Relaxed point defects in MnIr2 (Immm)

Each is one defect in a periodic cell, named by the atoms that it adds and removes. Nearby atoms may have rearranged, and its site needn't be the most stable one. Unless it was free, the lattice is the bulk crystal's, which may come from another functional.

One Ir vacancy (Ir35Mn18, net moment 0.6 μB), relaxed in r2SCAN:
53
Lattice="-2.6712 8.144 3.736 6.8215 4.1203 -5.604 -6.8215 -4.1203 -5.604" pbc="T T T"
Ir -1.321 1.32 -9.317
Ir 1.39 1.337 -9.332
Mn -2.706 -0.003 -7.484
Mn -0.003 -0.001 -7.477
Ir -2.721 2.745 -7.484
Ir 0 2.746 -7.517
Ir 2.719 2.785 -7.477
Ir -2.66 5.375 -7.471
Ir 0.049 5.399 -7.482
Ir -4.101 -1.379 -5.609
Ir -4.061 1.284 -5.605
Ir -1.331 1.325 -5.605
Ir 1.384 1.335 -5.606
Mn -4.061 4.054 -5.61
Mn -1.332 4.059 -5.605
Mn 1.387 4.087 -5.603
Mn 4.126 4.116 -5.602
Ir -4.046 6.803 -5.614
Ir -1.324 6.82 -5.607
Ir 1.379 6.836 -5.601
Mn -5.457 -0.062 -3.806
Mn -2.705 -0.002 -3.726
Ir -5.435 2.72 -3.719
Ir -2.722 2.744 -3.725
Ir 0.002 2.744 -3.687
Ir 2.718 2.782 -3.727
Ir -5.379 5.371 -3.744
Ir -2.659 5.381 -3.745
Ir 0.046 5.389 -3.726
Ir 2.771 5.42 -3.733
Mn 0.04 8.163 -3.742
Mn 2.771 8.174 -3.738
Ir -4.047 1.301 -1.87
Ir -1.321 1.319 -1.892
Ir 1.385 1.332 -1.873
Mn -6.773 4.052 -1.865
Mn -4.052 4.056 -1.86
Ir -4.061 6.797 -1.87
Ir -1.353 6.826 -1.882
Ir 1.38 6.843 -1.889
Ir 1.433 9.493 -1.868
Mn -1.316 4.036 -1.807
Mn 1.363 4.058 -1.797
Mn 0.005 0.077 0.006
Ir -2.746 2.716 0.001
Ir -5.384 5.38 0.008
Ir -2.639 5.363 0.007
Ir 0.04 5.452 0.002
Mn -2.673 8.133 -0.002
Mn 0.038 8.146 0.004
Mn -1.315 4.036 1.809
Ir -4.049 6.801 1.88
Ir -1.34 6.832 1.885
